Relaxed structures from a DFT study of Cu on Ga's site at the Ga core of the 90° Shockley partial in GaAs (F-43m)

They can include metastable forms and reference structures, such as a clean host or a free molecule. Learned potentials proposed many of the starting structures, and made any amorphous part.

The defect in the dipole's cell (As288CuGa287, charge +2), relaxed in r2SCAN:
576
Lattice="19.6274 -19.6999 0.0151 21.968 19.6999 -0.0305 0 0 16.0337" pbc="T T T"
As 20.435 -16.824 0.016
Ga 22.725 -15.992 0.019
As 15.679 -13.531 0.013
As 22.622 -13.537 0.012
Ga 17.998 -12.707 0.014
Ga 24.902 -12.676 0.004
As 10.981 -10.254 0.023
As 17.967 -10.244 0.007
Ga 20.287 -9.43 0.005
As 20.323 -6.97 0
As 27.201 -6.987 -0.004
Ga 29.506 -6.204 0.015
Ga 8.612 -6.111 0.018
Ga 22.641 -6.149 -0.002
As 29.564 -3.747 0.008
As 8.538 -3.643 0.022
Ga 3.819 -2.87 0.02
Ga 1.116 0.418 0.027
Cu 14.333 0.581 0.046
As 35.446 2.823 0.004
As 7.63 2.888 -0.005
Ga 23.471 3.71 -0.014
Ga 37.757 3.71 -0.009
As 30.603 6.103 0.029
As 16.692 6.154 -0.008
As 23.585 6.164 -0.008
Ga 18.996 6.968 -0.011
Ga 25.916 6.977 -0.001
Ga 32.939 6.955 0
As 12.139 9.404 -0.014
As 19.019 9.42 -0.003
As 25.954 9.44 -0.003
Ga 14.435 10.199 0.02
Ga 21.32 10.254 -0.009
Ga 28.281 10.263 0.011
As 21.283 12.712 -0.011
As 28.261 12.733 -0.004
Ga 16.694 13.458 -0.012
Ga 23.588 13.538 -0.012
As 23.48 15.996 -0.019
Ga 18.854 16.795 -0.02
As 3.466 -0.417 0.09
Ga 8.014 0.428 0.09
Ga 30.587 3.617 0.083
As 14.409 12.638 0.064
Ga 31.875 -3.02 0.212
As 32.433 -0.63 0.723
As 34.727 -0.622 1.741
Ga 11.194 0.672 1.708
As 12.23 -3.593 1.885
As 28.792 -0.478 1.942
Ga 24.321 0.428 1.923
As 10.929 3.047 1.944
As 16.984 -16.817 2.014
Ga 19.287 -15.983 2.019
As 19.168 -13.53 2.014
As 26.042 -13.501 1.995
Ga 14.47 -12.746 2.018
Ga 21.473 -12.711 2.013
As 14.465 -10.26 2.01
As 21.438 -10.257 2.006
As 28.305 -10.251 1.99
Ga 30.616 -9.512 1.998
Ga 9.815 -9.402 2.031
Ga 16.797 -9.429 2.011
Ga 23.739 -9.43 2.006
As 30.609 -7.085 2.004
As 16.838 -6.953 2.011
As 23.768 -6.979 2
As 9.824 -6.909 2.021
Ga 26.073 -6.172 1.997
Ga 12.17 -6.08 1.958
Ga 19.177 -6.147 2.005
As 5.036 -3.669 2.03
As 19.301 -3.686 2.005
As 26.166 -3.716 1.991
Ga 35.109 -3.041 2.006
Ga 21.64 -2.857 1.993
Ga 28.471 -2.935 2.008
Ga 14.64 -2.802 1.976
As 15.014 -0.351 2.017
As 21.963 -0.409 1.97
Ga 17.368 0.408 1.992
Ga 39.278 0.43 1.973
As 4.242 2.873 2.009
As 17.686 2.86 1.979
As 24.633 2.873 1.978
Ga 34.156 3.571 2.008
Ga 20.001 3.693 1.984
Ga 27.009 3.668 1.992
Ga 6.489 3.763 1.977
Ga 13.25 3.769 1.967
As 20.124 6.148 1.995
As 27.088 6.136 1.997
As 34.101 6.072 1.996
As 13.27 6.207 1.992
Ga 29.436 6.938 2.039
Ga 8.695 7.022 1.952
Ga 15.575 6.967 2
Ga 22.435 6.984 1.995
As 15.582 9.407 2.019
As 22.474 9.442 1.997
As 29.462 9.426 2.015
Ga 17.875 10.23 2.003
Ga 24.791 10.269 1.999
As 17.835 12.68 2.003
As 24.767 12.731 1.995
Ga 20.121 13.518 1.994
Ga 27.086 13.567 2.002
As 20.01 15.973 1.984
Ga 22.291 16.813 1.983
As 21.968 19.271 1.989
Ga 32.894 -6.307 2.111
Ga 7.356 -2.796 2.062
Ga 4.666 0.429 2.072
As 31.709 2.769 2.135
As 32.858 -3.877 2.236
As 7.071 -0.335 2.21
Ga 31.035 0.394 2.45
As 11.741 -0.41 3.81
Ga 11.137 -2.826 3.939
As 38.082 -0.432 3.916
Ga 27.646 0.403 3.896
Ga 35.697 0.413 3.879
As 20.439 -16.824 4.022
Ga 22.728 -15.991 4.028
As 15.675 -13.543 4.017
As 22.616 -13.542 4.018
Ga 17.996 -12.716 4.015
Ga 24.904 -12.717 4.015
As 10.981 -10.268 4.029
As 17.969 -10.254 4.01
As 24.863 -10.273 4.009
Ga 27.156 -9.473 3.999
Ga 13.304 -9.399 4.01
Ga 20.288 -9.438 4.009
As 20.327 -6.98 4.002
As 27.158 -7.042 4.002
As 13.324 -6.908 3.992
Ga 29.469 -6.338 4.007
Ga 22.64 -6.152 4.002
Ga 15.675 -6.109 4.011
Ga 8.665 -6.031 4.034
As 29.463 -3.923 3.996
As 36.241 -3.772 4.029
As 22.76 -3.697 3.992
As 15.768 -3.632 4.016
As 8.673 -3.521 4.043
Ga 3.792 -2.879 4.023
Ga 25.074 -2.875 3.99
Ga 18.151 -2.847 4.003
As 3.461 -0.422 4.024
As 18.466 -0.4 4.023
As 25.345 -0.422 3.961
Ga 1.136 0.422 3.999
Ga 20.835 0.423 3.99
As 28.148 2.825 4.018
As 14.289 2.883 3.98
As 21.139 2.87 3.985
As 35.417 2.855 3.996
As 7.56 3.002 4.014
Ga 16.595 3.689 3.991
Ga 23.478 3.701 3.983
Ga 37.755 3.698 3.98
Ga 9.819 3.853 4.003
As 16.684 6.141 4.007
As 23.592 6.162 3.993
As 9.835 6.268 3.962
Ga 32.94 6.938 4.009
Ga 12.139 7.008 4
Ga 18.987 6.962 3.998
Ga 25.925 6.983 3.997
As 12.134 9.436 4.002
As 19.016 9.413 4.003
As 25.968 9.452 3.999
Ga 14.443 10.188 4.033
Ga 21.314 10.25 4.001
Ga 28.299 10.289 4.011
As 21.277 12.705 3.998
As 28.301 12.774 4.003
Ga 16.693 13.477 4.015
Ga 23.579 13.531 3.996
As 23.463 15.986 3.989
Ga 18.856 16.815 3.98
Ga 14.06 0.424 4.083
Ga 30.57 3.607 4.13
As 30.596 6.093 4.072
As 14.426 12.617 4.073
Ga 31.672 -3.047 4.24
Ga 8.053 0.617 4.318
As 31.156 -0.643 4.767
Ga 10.271 0.624 5.441
As 28.852 -0.627 5.755
As 34.784 -0.484 5.927
Ga 39.256 0.419 5.93
As 10.941 2.941 5.939
As 16.96 -16.825 6.018
Ga 19.27 -15.995 6.024
As 19.158 -13.539 6.023
As 26.037 -13.499 6.036
Ga 14.508 -12.707 6.022
Ga 21.465 -12.721 6.024
As 21.429 -10.266 6.016
As 14.485 -10.238 6.01
As 28.304 -10.246 6.007
Ga 30.611 -9.488 6.025
Ga 9.816 -9.407 6.033
Ga 16.813 -9.424 6.011
Ga 23.73 -9.442 6.011
As 30.608 -7.059 6.033
As 16.853 -6.96 6.001
As 23.755 -6.993 6.008
As 9.826 -6.914 6.035
Ga 19.187 -6.15 6.004
Ga 26.059 -6.2 6.007
Ga 12.171 -6.072 6.016
As 26.128 -3.756 6.003
As 4.997 -3.705 6.022
As 19.314 -3.693 5.992
As 12.223 -3.581 6.02
Ga 28.428 -3.031 5.981
Ga 21.65 -2.861 5.996
Ga 35.084 -2.948 6.016
Ga 7.301 -2.826 6.033
Ga 14.634 -2.795 6.048
As 21.967 -0.414 5.985
Ga 17.325 0.419 6.049
Ga 24.294 0.439 5.978
As 4.223 2.88 6.025
As 17.697 2.863 6.002
As 24.614 2.882 5.996
Ga 13.231 3.738 5.99
Ga 20.017 3.689 5.993
Ga 26.974 3.695 5.994
Ga 34.236 3.686 6.038
Ga 6.481 3.763 6.042
As 20.125 6.147 6.002
As 34.155 6.149 6.012
As 13.26 6.177 5.992
As 27.076 6.156 6.009
Ga 8.693 7.023 5.984
Ga 15.563 6.964 6.014
Ga 22.438 6.976 5.998
Ga 29.42 6.965 6.048
As 15.58 9.403 6.034
As 22.472 9.433 6.003
As 29.456 9.443 6.023
Ga 17.876 10.222 6.008
Ga 24.787 10.253 6.004
As 17.845 12.667 6.007
As 24.753 12.713 6
Ga 20.123 13.529 6
Ga 27.068 13.538 6.002
As 20.012 15.987 5.989
Ga 22.294 16.825 5.992
As 21.985 19.285 5.97
Ga 32.903 -6.295 6.088
As 6.754 -0.411 6.122
Ga 4.469 0.422 6.066
As 31.909 2.819 6.149
As 32.871 -3.861 6.169
As 14.926 -0.343 6.203
Ga 32.555 0.438 6.457
As 10.17 -0.401 7.706
Ga 10.816 -2.795 7.93
As 25.503 -0.42 7.919
Ga 27.899 0.416 7.887
Ga 35.937 0.388 7.884
As 20.425 -16.824 8.033
Ga 22.712 -15.992 8.038
As 15.679 -13.533 8.031
As 22.617 -13.536 8.03
Ga 17.999 -12.71 8.03
Ga 24.897 -12.675 8.026
As 10.981 -10.258 8.041
As 17.968 -10.247 8.022
As 24.875 -10.232 8.019
Ga 13.313 -9.423 8.018
Ga 20.288 -9.433 8.02
Ga 27.175 -9.426 8.009
As 20.325 -6.974 8.013
As 27.2 -6.982 8.015
As 13.355 -6.948 7.997
Ga 29.507 -6.204 8.031
Ga 8.595 -6.128 8.039
Ga 15.703 -6.148 8.011
Ga 22.642 -6.15 8.012
As 36.234 -3.796 8.003
As 8.503 -3.668 8.045
As 15.834 -3.69 7.998
As 22.765 -3.69 8.003
As 29.565 -3.747 8.025
Ga 3.811 -2.87 8.039
Ga 18.194 -2.871 8.003
Ga 25.085 -2.861 8.001
As 18.541 -0.426 7.988
As 38.237 -0.437 7.971
Ga 1.11 0.418 8.044
Ga 20.861 0.425 7.981
As 35.447 2.823 8.021
As 7.621 2.882 8.016
As 21.145 2.872 8
As 28.184 2.855 7.976
As 14.366 3.002 8.004
Ga 23.477 3.71 8.001
Ga 37.758 3.709 8.008
Ga 9.858 3.785 7.951
Ga 16.651 3.755 8.006
As 30.602 6.101 8.046
As 9.835 6.215 7.972
As 16.717 6.187 8.015
As 23.585 6.163 8.008
Ga 12.133 6.987 7.993
Ga 19.012 6.994 8.008
Ga 25.915 6.974 8.015
Ga 32.939 6.952 8.018
As 12.136 9.414 8.003
As 19.029 9.438 8.015
As 25.949 9.435 8.014
Ga 14.434 10.206 8.038
Ga 21.326 10.265 8.008
Ga 28.275 10.254 8.028
As 21.285 12.72 8.006
As 28.247 12.72 8.014
Ga 16.694 13.463 8.005
Ga 23.588 13.541 8.006
As 23.476 15.997 7.999
Ga 18.856 16.798 7.997
As 3.456 -0.418 8.107
Ga 7.884 0.405 8.115
Ga 30.586 3.616 8.098
As 14.409 12.643 8.081
Ga 31.876 -3.02 8.229
Ga 13.877 0.625 8.257
As 32.433 -0.63 8.74
Ga 11.642 0.62 9.337
As 34.728 -0.621 9.759
As 12.243 -3.57 9.879
Ga 24.339 0.429 9.933
As 10.97 2.941 9.926
As 16.983 -16.817 10.034
Ga 19.285 -15.983 10.041
As 19.167 -13.529 10.035
As 26.04 -13.505 10.013
Ga 14.47 -12.748 10.036
Ga 21.471 -12.711 10.033
As 14.466 -10.264 10.029
As 21.437 -10.256 10.025
As 28.302 -10.249 10.006
Ga 30.613 -9.508 10.017
Ga 9.818 -9.397 10.048
Ga 16.8 -9.437 10.03
Ga 23.737 -9.428 10.025
As 30.609 -7.082 10.023
As 16.845 -6.967 10.027
As 23.767 -6.976 10.019
As 9.831 -6.903 10.036
Ga 19.181 -6.155 10.02
Ga 26.071 -6.168 10.016
Ga 12.177 -6.058 9.965
As 5.025 -3.675 10.049
As 19.314 -3.695 10.016
As 26.164 -3.713 10.009
Ga 35.11 -3.04 10.024
Ga 21.65 -2.858 10.006
Ga 28.47 -2.935 10.025
Ga 14.685 -2.817 9.979
As 28.787 -0.477 9.958
As 15.222 -0.406 10.003
As 21.989 -0.411 9.974
Ga 17.513 0.417 10.014
Ga 39.284 0.431 9.995
As 4.23 2.872 10.026
As 17.724 2.871 10.006
As 24.638 2.875 9.995
Ga 34.156 3.57 10.026
Ga 20.029 3.702 10.008
Ga 27.011 3.67 10.008
Ga 6.479 3.755 9.99
Ga 13.213 3.828 9.974
As 27.09 6.138 10.014
As 34.101 6.071 10.013
As 13.275 6.244 10.013
As 20.134 6.156 10.011
Ga 8.691 7.024 9.966
Ga 15.582 6.987 10.018
Ga 22.442 6.989 10.013
As 15.587 9.421 10.037
As 22.477 9.446 10.014
As 29.464 9.428 10.032
Ga 17.879 10.241 10.02
Ga 24.791 10.269 10.017
As 17.838 12.688 10.021
As 24.764 12.73 10.013
Ga 20.124 13.524 10.012
Ga 27.081 13.563 10.021
As 20.012 15.978 10.002
Ga 22.293 16.816 10.003
As 21.977 19.274 10.016
Ga 32.894 -6.306 10.128
Ga 7.342 -2.803 10.089
Ga 4.641 0.426 10.102
Ga 29.438 6.94 10.056
As 31.708 2.769 10.152
As 32.858 -3.875 10.254
As 7.023 -0.35 10.252
Ga 31.033 0.394 10.466
As 11.788 -0.36 11.656
Ga 11.181 -2.751 11.934
As 38.082 -0.432 11.935
Ga 27.644 0.404 11.915
Ga 35.697 0.413 11.896
As 14.299 2.871 11.95
Ga 9.839 3.827 11.933
As 20.441 -16.824 12.044
Ga 22.729 -15.993 12.048
As 15.675 -13.542 12.036
As 22.616 -13.542 12.038
Ga 17.996 -12.715 12.036
Ga 24.904 -12.717 12.03
As 10.982 -10.264 12.045
As 17.969 -10.253 12.033
As 24.863 -10.272 12.026
Ga 27.155 -9.471 12.015
Ga 13.304 -9.392 12.024
Ga 20.288 -9.437 12.029
As 20.326 -6.978 12.024
As 27.157 -7.04 12.019
As 13.326 -6.899 12.001
Ga 29.468 -6.337 12.026
Ga 15.682 -6.116 12.026
Ga 22.639 -6.149 12.021
Ga 8.676 -6.012 12.045
As 29.461 -3.922 12.014
As 36.242 -3.771 12.047
As 22.759 -3.694 12.014
As 15.791 -3.645 12.022
As 8.703 -3.501 12.049
Ga 3.795 -2.879 12.045
Ga 18.173 -2.853 12.016
Ga 25.074 -2.871 12.01
As 18.567 -0.414 12.035
As 25.342 -0.419 11.984
Ga 1.144 0.422 12.033
Ga 14.103 0.39 11.986
Ga 20.901 0.425 12.008
As 28.148 2.827 12.037
As 21.157 2.875 12.01
As 35.417 2.855 12.014
As 7.572 2.99 12.014
Ga 16.593 3.686 12.005
Ga 23.489 3.707 12.004
Ga 37.755 3.699 11.999
As 16.69 6.141 12.017
As 23.599 6.167 12.012
As 9.841 6.25 11.96
Ga 32.941 6.941 12.026
Ga 12.136 7.016 12.01
Ga 18.991 6.964 12.014
Ga 25.93 6.988 12.015
As 12.133 9.443 12.025
As 19.018 9.415 12.018
As 25.973 9.457 12.017
Ga 14.444 10.191 12.048
Ga 21.317 10.252 12.018
Ga 28.304 10.297 12.027
As 21.279 12.707 12.016
As 28.31 12.783 12.018
Ga 16.694 13.478 12.033
Ga 23.581 13.532 12.015
As 23.465 15.988 12.009
Ga 18.857 16.815 11.998
As 3.472 -0.421 12.071
Ga 30.57 3.609 12.147
As 30.597 6.096 12.089
As 14.427 12.62 12.092
Ga 31.67 -3.047 12.257
Ga 8.076 0.604 12.322
As 31.154 -0.643 12.785
Ga 10.351 0.667 13.311
As 28.85 -0.626 13.774
As 34.781 -0.485 13.943
Ga 39.254 0.419 13.95
As 10.938 2.97 13.916
As 16.961 -16.825 14.038
Ga 19.272 -15.995 14.044
As 19.159 -13.538 14.043
As 26.044 -13.501 14.048
Ga 14.507 -12.703 14.039
Ga 21.466 -12.72 14.042
As 21.429 -10.264 14.036
As 28.307 -10.252 14.019
As 14.483 -10.231 14.026
Ga 30.612 -9.488 14.045
Ga 9.82 -9.398 14.049
Ga 16.812 -9.417 14.034
Ga 23.73 -9.441 14.028
As 23.754 -6.991 14.026
As 9.834 -6.902 14.046
As 16.849 -6.95 14.026
Ga 26.058 -6.2 14.025
Ga 12.177 -6.052 14.022
Ga 19.186 -6.145 14.026
As 26.126 -3.755 14.022
As 5.015 -3.697 14.039
As 19.312 -3.688 14.02
As 12.242 -3.556 14.02
Ga 28.426 -3.03 13.999
Ga 21.65 -2.858 14.019
Ga 35.083 -2.949 14.033
Ga 7.327 -2.825 14.039
Ga 14.653 -2.776 14.043
As 21.974 -0.411 14.028
Ga 17.377 0.408 14.012
Ga 24.298 0.441 14.01
As 4.239 2.878 14.041
As 17.696 2.861 14.015
As 24.618 2.884 14.018
Ga 13.234 3.709 13.952
Ga 20.012 3.692 14.012
Ga 26.976 3.698 14.014
Ga 6.497 3.761 14.039
As 20.128 6.148 14.017
As 13.267 6.164 13.999
As 27.079 6.159 14.027
As 34.155 6.151 14.029
Ga 8.702 7.015 13.981
Ga 15.563 6.957 14.02
Ga 22.44 6.978 14.016
As 15.581 9.399 14.049
As 22.474 9.436 14.02
As 29.46 9.449 14.04
Ga 17.877 10.217 14.023
Ga 24.79 10.258 14.021
As 17.845 12.663 14.024
As 24.76 12.718 14.017
Ga 20.123 13.526 14.018
Ga 27.077 13.546 14.017
As 20.011 15.985 14.007
Ga 22.295 16.823 14.01
As 21.982 19.283 13.993
As 30.607 -7.058 14.053
Ga 32.902 -6.295 14.105
As 15.018 -0.32 14.081
Ga 4.519 0.422 14.105
Ga 34.236 3.687 14.055
Ga 29.423 6.97 14.065
As 32.87 -3.862 14.187
As 6.824 -0.404 14.165
As 31.909 2.82 14.166
Ga 32.553 0.439 14.474
As 10.421 -0.338 15.702
As 25.502 -0.42 15.948
Ga 27.898 0.417 15.909
Ga 35.933 0.387 15.899
Ga 9.851 3.804 15.925
As 24.877 -10.234 16.034
Ga 13.312 -9.416 16.034
Ga 27.179 -9.431 16.023
As 13.351 -6.936 16.01
Ga 15.693 -6.124 16.032
As 36.232 -3.799 16.02
As 22.762 -3.689 16.026
As 15.816 -3.649 16.026
Ga 18.183 -2.854 16.026
Ga 25.082 -2.861 16.021
Ga 10.868 -2.787 15.961
As 18.499 -0.41 16.023
As 38.23 -0.44 15.986
Ga 20.831 0.426 16.015
As 14.276 2.909 15.99
As 21.136 2.871 16.019
As 28.185 2.855 15.995
Ga 16.569 3.702 16.009
As 9.841 6.227 15.984
Ga 12.147 6.971 16.003
